Relaxed structures from a DFT study of an O vacancy near the interface of SiO2 on Si(110)

They can include metastable forms and reference structures, such as a clean host or a free molecule. Learned potentials proposed many of the starting structures, and made any amorphous part.

A periodic cell (H6O72Si152, charge +1, net moment 1 μB), relaxed in HSE06:
230
Lattice="10.8886 0 0 0 11.5491 0 -0.1241 0.8352 31.0585" pbc="T T T"
Si 1.582 4.09 0.594
Si 1.563 0.306 0.672
Si 7.988 2.187 0.663
Si 2.916 6.04 0.729
Si 8.009 6.099 0.668
Si 1.49 7.893 0.683
Si 2.781 9.861 0.748
Si 6.676 0.237 0.844
Si 2.974 2.196 0.784
Si 8.099 9.942 0.844
Si 6.722 4.15 0.876
Si 6.731 8.043 0.912
Si 0.058 0.304 2.528
Si 9.549 2.204 2.47
Si 0.071 4.117 2.468
Si 9.566 6.043 2.471
Si 0.035 7.961 2.554
Si 9.589 9.915 2.639
Si 4.114 6.046 2.74
Si 4.044 9.886 2.729
Si 5.394 0.256 2.776
Si 4.103 2.21 2.808
Si 5.443 4.127 2.804
Si 5.422 7.996 2.818
Si 1.333 0.285 4.533
Si 8.22 2.196 4.472
Si 1.324 4.128 4.499
Si 8.226 6.043 4.472
Si 1.334 7.969 4.538
Si 6.858 0.27 4.59
Si 2.674 2.209 4.628
Si 6.875 4.123 4.616
Si 2.684 6.046 4.582
Si 6.873 7.971 4.628
Si 2.671 9.901 4.6
Si 8.221 9.901 4.571
Si 9.529 2.196 6.435
Si -0.012 4.125 6.438
Si 9.53 6.05 6.437
Si -0.006 0.276 6.47
Si 5.453 0.275 6.483
Si 4.09 2.203 6.5
Si 5.46 4.124 6.496
Si 4.088 6.044 6.476
Si -0.005 7.97 6.474
Si 5.453 7.97 6.506
Si 4.087 9.898 6.484
Si 9.539 9.898 6.504
Si 1.369 0.272 8.385
Si 6.796 0.272 8.406
Si 2.723 2.199 8.406
Si 8.154 2.197 8.357
Si 1.362 4.122 8.359
Si 6.8 4.123 8.414
Si 2.725 6.045 8.393
Si 8.152 6.05 8.358
Si 1.37 7.969 8.39
Si 6.793 7.971 8.431
Si 2.727 9.895 8.409
Si 8.152 9.895 8.405
Si 4.071 2.195 10.326
Si 9.519 2.193 10.274
Si -0.015 4.124 10.271
Si 5.429 4.121 10.324
Si 4.074 6.047 10.32
Si 9.519 6.051 10.271
Si -0.003 7.97 10.309
Si 4.073 9.893 10.341
Si 9.525 9.891 10.312
Si -0.011 11.817 10.299
Si 5.429 11.818 10.321
Si 5.431 7.972 10.351
Si 2.683 2.191 12.222
Si 8.147 2.19 12.19
Si 1.337 4.127 12.195
Si 6.797 4.122 12.227
Si 2.702 6.048 12.228
Si 8.152 6.051 12.189
Si 1.344 7.972 12.249
Si 8.164 9.89 12.232
Si 1.336 11.808 12.23
Si 6.799 11.805 12.226
Si 6.794 7.979 12.272
Si 2.703 9.895 12.261
Si 4.072 2.174 14.108
Si 9.522 2.183 14.089
Si -0.031 4.117 14.105
Si 5.407 4.107 14.128
Si 4.082 6.063 14.134
Si 9.504 6.058 14.101
Si 5.419 11.813 14.132
Si -0.019 7.972 14.178
Si 5.413 7.989 14.196
Si 4.038 9.898 14.209
Si 9.496 9.882 14.17
Si -0.027 11.806 14.152
Si 1.458 4.098 15.923
Si 2.764 2.155 16.04
Si 8.2 2.184 16.011
Si 6.789 4.083 16.016
Si 2.705 6.06 16.027
Si 8.059 6.051 15.95
Si 6.776 11.841 16.043
Si 1.298 7.965 16.143
Si 8.065 9.89 16.051
Si 1.318 11.843 16.087
Si 6.686 7.976 16.182
Si 2.663 9.898 16.155
Si 0.149 4.181 17.799
Si 9.489 5.934 17.758
Si 9.62 2.322 17.906
Si 4.113 2.175 17.976
Si 5.455 4.093 17.952
Si 4.017 5.947 17.965
Si 10.669 7.952 17.984
Si 9.403 9.958 17.953
Si -0.063 11.814 18.013
Si 5.451 11.796 17.986
Si 5.239 7.928 18.137
Si 3.974 9.977 18.141
O 8.616 2.768 19.144
O 8.576 5.516 19.075
H 3.22 2.199 19.172
O 0.954 4.32 19.245
O 6.364 4.11 19.335
O 6.428 11.732 19.317
O 3.133 5.81 19.351
O 8.539 10.114 19.363
O 0.826 11.584 19.389
O 3.107 10.28 19.535
O 6.03 7.694 19.59
Si 7.941 4.147 19.659
Si 1.881 5.248 20.186
Si 7.426 10.875 20.241
Si 0.295 7.867 20.259
Si 1.731 10.627 20.32
O 1.05 9.226 20.747
O 1.073 6.524 20.766
H 9.872 7.872 20.935
Si 6.059 8.236 21.093
O 6.634 9.741 21.087
O 8.216 4.194 21.226
O 8.074 11.9 21.32
O 2.369 4.341 21.431
O 1.874 11.415 21.732
O 4.588 8.289 21.801
O 6.905 7.264 22.095
O 4.835 3.921 22.317
Si 3.255 3.604 22.529
O 3.045 1.987 22.551
Si 8.622 4.655 22.686
Si 7.644 0.86 22.789
O 6.563 2.042 22.761
O 9.102 6.207 22.817
Si 1.899 0.924 22.932
O 9.843 3.758 23.207
O 0.555 1.721 23.302
Si 6 3.432 23.339
Si 8.018 7.318 23.272
Si 4.449 8.345 23.401
O 8.385 8.908 23.445
O 7.247 4.442 23.537
O 8.934 1.3 23.642
O 6.935 11.194 23.558
O 3.194 9.296 23.804
Si 10.112 2.355 23.944
O 2.857 4.067 24.039
O 4.095 6.885 24.01
O 5.788 8.955 24.077
Si 7.194 9.758 24.194
O 2.153 11.61 24.32
H 0.123 9.433 24.498
O 5.275 3.289 24.791
O 7.699 6.921 24.833
Si 2.398 10.151 24.875
O 0.86 9.309 25.114
Si 3.825 3.789 25.315
O 10.159 2.645 25.54
Si 3.563 6.682 25.53
O 1.944 6.95 25.584
O 10.161 7.344 25.719
O 7.626 9.996 25.732
O 9.061 4.997 26.016
Si 8.734 6.57 26.028
O 3.912 5.219 26.083
Si 0.727 7.828 26.116
H 6.627 0.734 26.32
O 3.212 2.659 26.269
O 4.302 7.811 26.399
O 2.901 10.007 26.38
Si 9.557 3.612 26.696
Si 6.795 10.912 26.799
O 5.362 10.213 26.97
Si 4.132 9.23 27.143
O 8.168 7.1 27.433
O 8.316 2.912 27.466
O 0.935 8.237 27.635
O 1.405 1.347 27.656
Si 2.692 2.314 27.752
O 10.669 3.965 27.81
O 7.527 10.892 28.228
O 9.913 12.022 28.389
O 2.287 3.688 28.505
O 9.71 9.43 28.516
O 3.84 1.538 28.587
Si 0.99 4.666 28.634
O 7.432 5.006 28.711
O 3.894 8.878 28.687
Si 7.556 3.415 28.811
Si 7.463 6.598 28.806
Si 0.589 12.105 28.798
O 6.046 2.855 28.866
O 5.947 7.171 28.869
Si 0.377 9.163 28.86
O 1.156 10.581 28.851
Si 8.962 10.815 28.919
Si 4.889 2.09 29.692
Si 4.807 7.977 29.697
O 8.395 2.988 30.134
O 8.33 7.029 30.108
O 0.719 1.259 30.237
O 0.626 4.868 30.203
O 0.571 8.483 30.291
O 5.592 0.915 30.546
O 3.816 6.971 30.476
O 8.863 10.868 30.513
O 4.059 3.039 30.703
O 5.558 8.987 30.693
H 3.586 10.721 30.653
H 5.653 5.031 30.791

A periodic cell (H6O72Si152), relaxed in HSE06:
230
Lattice="10.8886 0 0 0 11.5491 0 -0.1241 0.8352 31.0585" pbc="T T T"
Si 1.518 4.175 0.46
Si 1.527 0.332 0.63
Si 7.928 2.176 0.68
Si 2.884 2.265 0.748
Si 2.866 6.1 0.71
Si 7.971 6.107 0.662
Si 6.613 0.234 0.849
Si 1.446 7.963 0.757
Si 2.762 9.903 0.774
Si 8.066 9.949 0.798
Si 6.685 4.159 0.882
Si 6.697 8.055 0.882
Si 0.031 4.147 2.394
Si 0.026 0.325 2.503
Si 9.514 2.224 2.46
Si 9.527 6.069 2.467
Si -0.008 7.992 2.606
Si 9.542 9.944 2.619
Si 4.075 6.071 2.721
Si 4.021 9.91 2.746
Si 5.347 0.287 2.786
Si 4.037 2.242 2.779
Si 5.397 4.146 2.801
Si 5.395 8.015 2.799
Si 1.287 4.15 4.45
Si 1.299 0.304 4.516
Si 8.194 2.223 4.469
Si 8.193 6.061 4.468
Si 6.822 0.303 4.591
Si 2.636 2.231 4.617
Si 6.837 4.142 4.611
Si 2.653 6.065 4.57
Si 1.302 7.989 4.567
Si 6.842 7.992 4.614
Si 2.64 9.92 4.609
Si 8.183 9.93 4.556
Si 9.506 2.216 6.429
Si 10.856 4.145 6.412
Si 9.501 6.065 6.433
Si 5.426 0.298 6.487
Si 10.858 0.293 6.459
Si 4.058 2.223 6.491
Si 5.434 4.141 6.497
Si 4.061 6.06 6.466
Si 5.429 7.987 6.497
Si 10.852 7.987 6.492
Si 4.063 9.917 6.487
Si 9.508 9.918 6.49
Si 1.341 4.138 8.344
Si 1.348 0.286 8.377
Si 6.776 0.289 8.406
Si 2.702 2.215 8.403
Si 8.138 2.213 8.355
Si 6.779 4.136 8.414
Si 2.707 6.06 8.388
Si 8.133 6.063 8.358
Si 1.349 7.984 8.398
Si 6.773 7.985 8.423
Si 2.709 9.91 8.413
Si 8.132 9.911 8.398
Si -0.022 0.279 10.297
Si 5.417 0.282 10.324
Si 4.056 2.207 10.324
Si 9.507 2.205 10.271
Si -0.026 4.136 10.267
Si 5.417 4.132 10.328
Si 4.061 6.058 10.314
Si 9.504 6.062 10.271
Si -0.016 7.981 10.318
Si 4.061 9.905 10.343
Si 9.51 9.902 10.305
Si 5.421 7.983 10.351
Si 2.678 2.2 12.226
Si 8.142 2.198 12.19
Si 1.331 4.135 12.195
Si 6.789 4.129 12.234
Si 2.698 6.056 12.226
Si 8.146 6.058 12.194
Si 8.158 9.899 12.228
Si 1.331 11.816 12.229
Si 6.791 11.814 12.228
Si 1.338 7.98 12.253
Si 6.787 7.986 12.274
Si 2.7 9.902 12.268
Si 4.069 2.179 14.115
Si 9.524 2.189 14.085
Si -0.027 4.121 14.114
Si 5.409 4.11 14.142
Si 4.083 6.067 14.129
Si 9.504 6.06 14.105
Si 5.419 11.819 14.14
Si -0.018 7.975 14.183
Si 5.417 7.993 14.207
Si 4.039 9.902 14.217
Si 9.499 9.887 14.161
Si -0.023 11.812 14.155
Si 1.463 4.097 15.94
Si 8.211 2.192 16.01
Si 6.792 4.088 16.036
Si 2.713 6.058 16.022
Si 8.071 6.05 15.961
Si 8.076 9.896 16.04
Si 6.785 11.847 16.047
Si 2.771 2.153 16.055
Si 1.302 7.962 16.147
Si 1.32 11.839 16.096
Si 6.7 7.981 16.192
Si 2.67 9.893 16.168
Si 0.173 4.182 17.836
Si 9.503 5.929 17.772
Si 9.635 2.32 17.906
Si 9.41 9.944 17.944
Si 4.13 2.17 17.992
Si 5.464 4.096 17.987
Si 4.028 5.959 17.959
Si 10.679 7.95 17.989
Si -0.057 11.809 18.03
Si 5.462 11.783 17.993
Si 5.269 7.92 18.162
Si 3.987 9.968 18.157
O 8.594 2.756 19.109
O 8.577 5.508 19.074
H 3.228 2.187 19.18
O 0.986 4.325 19.276
O 3.11 5.877 19.318
O 8.511 10.041 19.328
O 6.433 11.686 19.32
O 6.374 4.117 19.369
O 0.853 11.603 19.385
O 3.126 10.296 19.537
O 6.05 7.633 19.601
Si 7.96 4.136 19.675
Si 1.897 5.3 20.201
Si 7.42 10.802 20.239
Si 0.288 7.907 20.273
Si 1.758 10.658 20.342
O 1.062 9.256 20.723
O 1.051 6.554 20.76
H 9.857 7.923 20.928
Si 6.088 8.147 21.128
O 6.62 9.674 21.076
O 8.323 4.145 21.22
O 8.11 11.818 21.288
O 2.453 4.472 21.46
O 1.924 11.453 21.729
O 4.619 8.151 21.821
O 6.993 7.191 22.09
O 4.922 3.936 22.3
O 3.058 2.075 22.408
Si 3.332 3.662 22.518
O 6.644 2.011 22.677
Si 8.714 4.605 22.694
Si 7.694 0.798 22.757
O 9.196 6.157 22.786
Si 2.036 0.95 22.951
O 9.917 3.692 23.236
Si 6.082 3.384 23.297
Si 8.129 7.285 23.263
O 0.664 1.669 23.417
Si 4.426 8.298 23.423
O 8.399 8.891 23.39
O 7.322 4.4 23.515
O 6.954 11.158 23.534
O 9.001 1.235 23.572
O 3.206 9.276 23.759
Si 10.169 2.268 23.962
O 5.815 8.88 24.041
O 2.975 4.061 24.055
O 4.044 6.853 24.063
Si 7.206 9.708 24.161
O 2.601 11.73 24.262
O 5.369 3.165 24.743
O 0.771 9.953 24.658
O 7.929 6.917 24.845
Si 2.361 10.212 24.77
H 0.395 9.098 24.865
Si 3.965 3.74 25.309
O 10.097 2.529 25.568
Si 3.66 6.607 25.623
O 7.603 9.939 25.708
O 2.065 6.693 25.923
O 8.849 4.808 26.042
O 4.189 5.149 26.082
Si 8.806 6.419 26.111
O 10.372 6.889 26.139
H 6.689 0.713 26.287
O 3.294 2.633 26.257
O 2.864 9.941 26.293
O 4.407 7.793 26.412
Si 9.44 3.464 26.713
Si 6.787 10.88 26.755
O 5.319 10.263 26.926
Si 0.858 6.705 27.016
Si 4.102 9.242 27.064
O 8.104 7.011 27.439
O 8.217 2.76 27.511
O 1.37 1.371 27.618
Si 2.641 2.362 27.698
O 10.521 3.863 27.847
O 1.032 8.025 27.942
O 7.517 10.827 28.194
O 2.196 3.806 28.3
Si 0.867 4.745 28.421
O 9.905 11.98 28.357
O 9.725 9.386 28.498
O 3.715 1.601 28.643
O 3.899 8.908 28.635
Si 0.586 12.07 28.741
Si 7.499 3.35 28.835
O 7.409 4.943 28.756
Si 7.417 6.54 28.814
O 1.163 10.551 28.808
O 5.975 2.84 28.899
O 5.907 7.117 28.911
Si 0.381 9.129 28.909
Si 8.957 10.766 28.871
Si 4.796 2.122 29.718
Si 4.774 8.005 29.656
O 0.671 5.061 30.015
O 8.297 6.992 30.111
O 0.704 1.225 30.193
O 8.341 2.932 30.163
O 0.425 8.639 30.442
O 3.752 7.04 30.459
O 8.822 10.858 30.472
O 5.469 0.943 30.595
O 3.997 3.125 30.704
O 5.533 9.006 30.664
H 3.556 10.704 30.673
H 5.609 5.055 30.805

A periodic cell (H12O145Si304, charge +2), relaxed in HSE06:
461
Lattice="10.8886 11.5491 0 -10.8886 11.5491 0 -0.1241 0.8352 31.0585" pbc="T T T"
Si 1.549 4.031 0.632
Si -2.917 6.105 0.647
Si 1.54 11.841 0.641
Si 7.944 13.745 0.632
Si 1.537 15.637 0.554
Si 2.865 6.014 0.696
Si 1.455 7.879 0.664
Si -8.153 9.848 0.73
Si 2.759 9.845 0.731
Si -2.939 13.714 0.652
Si -2.906 17.634 0.651
Si 2.888 17.592 0.674
Si 1.443 19.436 0.71
Si -2.801 9.931 0.819
Si 8.085 9.977 0.781
Si -4.234 11.763 0.849
Si 6.635 11.796 0.837
Si 2.929 13.747 0.78
Si 6.729 8.049 0.867
Si -4.198 8.054 0.878
Si -7.891 13.752 0.855
Si -4.197 15.684 0.872
Si 6.683 15.71 0.862
Si -9.246 11.862 1.043
Si -1.361 13.746 2.449
Si -1.4 2.233 2.468
Si 0.037 4.119 2.494
Si -1.361 6.049 2.459
Si 0.014 7.955 2.546
Si 0.037 11.844 2.505
Si 0.049 15.664 2.452
Si -1.355 17.58 2.465
Si -0.059 0.302 2.632
Si -1.322 9.907 2.624
Si 0.004 19.502 2.581
Si -1.36 21.431 2.625
Si 4.082 6.039 2.713
Si -6.874 9.899 2.741
Si 4.023 9.876 2.713
Si 4.077 17.591 2.704
Si -5.496 7.989 2.793
Si 5.414 7.993 2.784
Si -5.488 11.782 2.796
Si 5.36 11.807 2.771
Si 4.068 13.76 2.801
Si -5.454 15.686 2.81
Si 5.413 15.675 2.795
Si -6.752 13.739 2.87
Si 1.305 4.135 4.511
Si -2.691 6.044 4.466
Si 1.314 7.965 4.531
Si 1.312 11.828 4.515
Si -2.679 13.743 4.461
Si 8.177 13.75 4.479
Si 1.3 15.673 4.487
Si -2.681 17.591 4.473
Si 2.673 6.05 4.575
Si -4.048 7.975 4.616
Si 6.837 7.958 4.619
Si -8.246 9.888 4.612
Si -2.677 9.889 4.565
Si 2.655 9.895 4.589
Si 8.178 9.893 4.568
Si -9.566 11.831 4.586
Si -4.029 11.81 4.606
Si 6.823 11.817 4.586
Si -8.237 13.762 4.644
Si 2.649 13.755 4.626
Si -4.026 15.668 4.625
Si 6.839 15.679 4.613
Si 2.665 17.589 4.566
Si 1.307 19.506 4.555
Si -1.385 2.201 6.435
Si -0.032 4.127 6.447
Si -1.381 6.053 6.433
Si -1.372 13.741 6.427
Si -0.026 15.672 6.434
Si -1.377 17.594 6.44
Si -0.042 0.275 6.5
Si 4.072 6.041 6.475
Si -5.453 7.965 6.504
Si -0.017 7.965 6.472
Si 5.433 7.967 6.506
Si -6.815 9.895 6.49
Si -1.362 9.891 6.5
Si 4.066 9.895 6.479
Si -5.448 11.821 6.488
Si -0.018 11.819 6.459
Si 5.431 11.822 6.486
Si -6.811 13.75 6.513
Si 4.068 13.75 6.498
Si -5.442 15.672 6.503
Si 5.436 15.672 6.499
Si 4.066 17.592 6.467
Si -0.026 19.515 6.489
Si -1.378 21.439 6.498
Si 1.346 4.123 8.366
Si -2.75 6.049 8.36
Si 2.713 6.043 8.393
Si -4.108 7.97 8.428
Si 1.358 7.967 8.388
Si 6.778 7.969 8.429
Si -8.175 9.893 8.414
Si -2.747 9.892 8.401
Si 2.714 9.894 8.407
Si 8.135 9.893 8.406
Si -9.532 11.82 8.399
Si -4.103 11.819 8.409
Si 1.355 11.819 8.379
Si 6.78 11.82 8.406
Si -8.18 13.748 8.416
Si -2.744 13.743 8.352
Si 2.71 13.746 8.408
Si 8.136 13.746 8.362
Si -4.1 15.668 8.419
Si 1.349 15.67 8.357
Si 6.783 15.673 8.414
Si -2.75 17.597 8.362
Si 2.712 17.593 8.39
Si 1.355 19.517 8.398
Si -1.38 2.194 10.277
Si -0.026 4.124 10.28
Si 4.067 6.045 10.317
Si -1.38 6.052 10.273
Si -0.011 7.97 10.309
Si -6.824 9.893 10.344
Si -1.373 9.89 10.308
Si 4.064 9.893 10.34
Si -10.911 11.817 10.311
Si -5.468 11.817 10.323
Si -0.018 11.815 10.295
Si 5.42 11.817 10.325
Si -6.825 13.744 10.333
Si -1.377 13.741 10.268
Si 4.062 13.743 10.327
Si -5.467 15.669 10.331
Si -0.023 15.672 10.272
Si 5.42 15.67 10.328
Si -1.378 17.599 10.273
Si 4.065 17.596 10.317
Si -0.013 19.518 10.317
Si -1.374 21.439 10.311
Si -5.465 7.97 10.351
Si 5.423 7.971 10.353
Si 1.332 4.128 12.202
Si 2.698 6.048 12.226
Si -2.741 6.051 12.194
Si 1.34 7.972 12.247
Si -2.729 9.89 12.229
Si 8.161 9.891 12.234
Si -9.555 11.809 12.238
Si -4.095 11.805 12.227
Si 1.333 11.808 12.227
Si 6.794 11.806 12.23
Si -8.211 13.742 12.23
Si -2.746 13.739 12.185
Si 2.68 13.74 12.226
Si 8.142 13.74 12.196
Si -4.095 15.671 12.234
Si 1.335 15.675 12.196
Si 6.791 15.672 12.232
Si -2.741 17.6 12.192
Si 2.698 17.596 12.228
Si -4.099 7.979 12.272
Si 6.791 7.979 12.273
Si -8.19 9.894 12.266
Si 2.7 9.894 12.263
Si 1.339 19.52 12.254
Si -1.365 2.184 14.092
Si -0.029 4.12 14.117
Si -1.386 6.057 14.107
Si 4.085 6.065 14.125
Si -5.473 11.815 14.132
Si -0.026 11.808 14.15
Si 5.423 11.814 14.14
Si -6.817 13.727 14.114
Si -1.365 13.735 14.078
Si 4.074 13.724 14.112
Si -5.48 15.658 14.139
Si -0.029 15.668 14.108
Si 5.409 15.656 14.136
Si -1.386 17.606 14.102
Si 4.082 17.611 14.133
Si -5.476 7.988 14.199
Si -0.019 7.972 14.177
Si 5.417 7.99 14.2
Si -6.852 9.897 14.213
Si -1.392 9.882 14.164
Si 4.042 9.898 14.21
Si -0.019 19.519 14.184
Si -1.388 21.432 14.169
Si -0.024 23.358 14.16
Si 1.465 4.102 15.935
Si 1.462 15.648 15.929
Si -2.825 6.05 15.96
Si 2.717 6.063 16.02
Si -2.827 9.894 16.037
Si -4.109 11.847 16.036
Si -2.688 13.741 15.996
Si 2.771 13.707 16.046
Si 8.21 13.736 16.019
Si -4.102 15.639 16.036
Si 6.795 15.631 16.026
Si -2.82 17.599 15.956
Si 2.711 17.609 16.03
Si 1.304 7.963 16.139
Si 8.078 9.893 16.051
Si -9.564 11.844 16.095
Si 1.327 11.842 16.082
Si 6.785 11.841 16.051
Si -8.118 13.708 16.05
Si 1.298 19.511 16.149
Si -4.201 7.976 16.185
Si 6.701 7.98 16.183
Si -8.225 9.895 16.16
Si 2.669 9.896 16.157
Si 0.166 4.191 17.822
Si -1.393 5.935 17.77
Si 0.161 15.732 17.814
Si -1.386 17.486 17.764
Si -1.251 2.324 17.916
Si -1.485 9.963 17.933
Si -1.263 13.873 17.884
Si 4.03 5.97 17.958
Si -0.223 7.963 17.97
Si -5.433 11.792 17.978
Si -0.06 11.82 18.002
Si 5.455 11.79 17.994
Si -6.767 13.724 17.988
Si 4.124 13.725 17.983
Si -5.431 15.648 17.99
Si 5.469 15.643 17.971
Si 4.028 17.496 17.967
Si -0.206 19.5 18.001
Si -1.473 21.504 17.957
Si -0.049 23.361 18.028
Si -5.641 7.928 18.147
Si 5.271 7.932 18.148
Si -6.909 9.978 18.143
Si 3.98 9.971 18.148
O -2.301 5.514 19.088
O -2.3 14.303 19.094
O 8.618 14.313 19.138
O -2.316 17.061 19.064
H -7.669 13.73 19.176
H 3.224 13.742 19.174
O 0.977 4.346 19.263
O 3.099 5.911 19.313
O -2.35 10.098 19.339
O -4.461 11.706 19.308
O 6.424 11.711 19.325
O 0.97 15.861 19.257
O 3.139 17.361 19.345
O 8.537 10.105 19.353
O -10.045 11.584 19.393
O 0.836 11.61 19.375
O -4.518 15.668 19.372
O 6.378 15.663 19.352
O -7.756 10.309 19.533
O 3.101 10.275 19.532
O -4.846 7.681 19.589
O 6.067 7.679 19.592
Si -2.93 4.143 19.677
Si -2.929 15.685 19.656
Si 1.88 5.327 20.18
Si 0.257 7.917 20.249
Si -3.46 10.85 20.23
Si 7.432 10.86 20.248
Si 1.9 16.795 20.197
Si -9.127 10.647 20.342
Si 1.73 10.651 20.315
Si 0.325 19.427 20.28
O 1.016 9.269 20.746
O 1.099 20.778 20.733
O 1.031 6.577 20.753
O 1.085 18.068 20.77
H -1.062 7.922 20.91
H -0.989 19.449 20.947
Si -4.822 8.209 21.104
Si 6.11 8.201 21.108
O -4.235 9.713 21.083
O 6.655 9.717 21.095
O -2.624 4.168 21.239
O -2.549 15.693 21.203
O -2.803 11.885 21.288
O 8.079 11.893 21.311
O 2.43 4.508 21.448
O 2.415 15.89 21.433
O -8.978 11.444 21.734
O 1.891 11.444 21.72
O 4.632 8.237 21.804
O -6.294 8.26 21.792
O -3.959 7.231 22.086
O -3.92 18.785 22.106
O -7.835 13.64 22.33
O -5.99 15.534 22.284
O 4.883 15.451 22.333
Si -7.576 15.224 22.474
Si 3.297 15.163 22.546
O 3.067 13.547 22.576
Si -2.208 4.621 22.703
O -4.295 13.604 22.711
Si -2.179 16.199 22.662
O -1.758 6.184 22.824
Si -3.234 12.402 22.754
Si 7.69 12.386 22.798
O 6.592 13.558 22.801
O -1.699 17.75 22.76
Si -8.849 12.528 22.917
Si 1.926 12.478 22.944
O -0.975 3.735 23.222
Si -2.86 7.285 23.276
O 0.582 13.257 23.346
Si -4.825 15.01 23.287
O -0.987 15.307 23.254
Si -2.778 18.845 23.27
O 0.673 1.709 23.397
Si 4.488 8.312 23.403
Si -6.478 8.37 23.394
Si 6.042 14.959 23.364
O -2.471 20.44 23.441
O -2.5 8.877 23.458
O -3.931 11.189 23.531
O -3.571 16.009 23.482
O -3.579 4.397 23.558
O 6.993 11.17 23.574
O -1.935 12.842 23.59
O 9.006 12.835 23.596
O -7.71 9.318 23.768
O 3.228 9.268 23.79
Si -0.702 2.317 23.951
O 2.93 4.035 24.02
O 4.113 6.859 24.016
O -5.098 8.946 24.039
Si -0.767 13.879 23.959
O 2.901 15.643 24.049
O 4.073 18.457 24.018
O 5.823 8.924 24.077
Si -3.702 9.748 24.174
Si 7.237 9.727 24.2
O -8.245 11.808 24.241
O 2.187 11.583 24.309
H 0.132 9.387 24.461
H 0.396 20.758 24.548
O 0.776 21.624 24.685
O -3.172 6.862 24.835
Si -8.515 10.3 24.768
O 5.309 14.849 24.816
O -5.514 14.88 24.753
O -3.021 18.426 24.836
Si 2.412 10.117 24.85
O 0.871 9.272 25.077
Si -6.973 15.326 25.281
Si 3.867 15.385 25.331
Si 3.58 6.653 25.533
O -0.753 2.606 25.559
O 1.958 6.918 25.598
O -0.787 14.101 25.568
Si 3.592 18.288 25.557
O -0.72 7.332 25.703
O -3.281 9.99 25.717
O 1.999 18.572 25.711
O 7.608 9.951 25.756
Si -2.135 6.548 26.035
O -0.593 18.745 25.995
O -1.751 4.988 26.099
O 3.942 5.192 26.082
Si 0.736 7.808 26.097
O -1.825 16.456 26.12
O 3.975 16.811 26.094
Si -2.067 18.052 26.093
O -7.5 14.153 26.231
O -7.991 10.071 26.291
H -4.208 12.31 26.279
H 6.606 12.257 26.279
O 3.232 14.251 26.277
O 4.315 7.784 26.402
O -6.51 7.87 26.388
O 2.875 9.956 26.367
Si -1.38 3.541 26.717
Si -1.421 15.022 26.743
Si -4.1 10.936 26.766
Si 6.765 10.892 26.779
Si 0.813 18.678 26.8
O 5.323 10.213 26.966
O -5.548 10.297 26.963
Si 4.116 9.205 27.133
Si -6.794 9.31 27.066
O -2.72 7.1 27.427
O -9.415 12.723 27.371
O -2.733 14.365 27.438
O 8.189 14.458 27.42
O -2.777 18.59 27.438
O 0.916 8.2 27.629
O 1.411 12.853 27.601
Si -8.138 13.706 27.616
Si 2.662 13.866 27.726
O 1.015 19.99 27.721
O 0.901 17.429 27.797
O -0.328 3.756 27.931
O -0.375 15.202 27.962
O -3.371 10.905 28.206
O 7.463 10.898 28.232
O 9.84 12.045 28.199
O 2.199 3.475 28.404
O -0.977 12.009 28.362
O -1.199 9.421 28.5
O 2.187 15.219 28.477
O -7.014 8.95 28.635
Si -10.377 12.214 28.565
O -7.075 12.938 28.569
O 3.787 13.094 28.598
Si 0.814 16.061 28.623
O -1.211 21.024 28.557
O -3.519 5.024 28.702
O 3.866 8.851 28.678
O -3.516 16.497 28.732
Si -3.453 6.618 28.786
Si 0.355 9.143 28.837
O 1.144 10.556 28.831
Si 0.59 12.085 28.755
Si -3.428 14.903 28.799
Si 7.482 14.982 28.782
Si -3.466 18.091 28.801
O -4.954 7.219 28.866
Si -1.94 10.814 28.891
Si 8.922 10.868 28.866
O -4.949 14.377 28.882
O 5.979 14.426 28.878
O -4.976 18.674 28.889
Si 0.352 20.826 28.918
Si 0.732 3.454 29.095
O 1.02 22.319 29.091
Si -6.124 8.036 29.638
O 0.59 1.888 29.689
Si 4.773 7.949 29.686
Si -6.069 13.549 29.682
Si 4.833 13.648 29.695
O -2.579 7.024 30.098
O -2.577 14.468 30.116
O 8.35 14.554 30.1
O -2.582 18.522 30.1
O 0.728 12.795 30.195
O 0.566 16.381 30.187
O 0.604 4.54 30.272
O 0.537 8.469 30.277
O 0.493 20.112 30.349
O 3.765 18.573 30.418
O 3.775 6.946 30.465
O -2.04 10.87 30.491
O 8.858 11.041 30.466
H 3.564 10.699 30.638
H -7.367 10.828 30.634
O -5.339 12.42 30.57
O 5.538 12.474 30.551
O -5.394 9.021 30.685
O 5.518 8.966 30.683
O -6.938 14.489 30.68
O 4.014 14.607 30.705
H -5.296 16.55 30.81
H 5.604 16.592 30.786
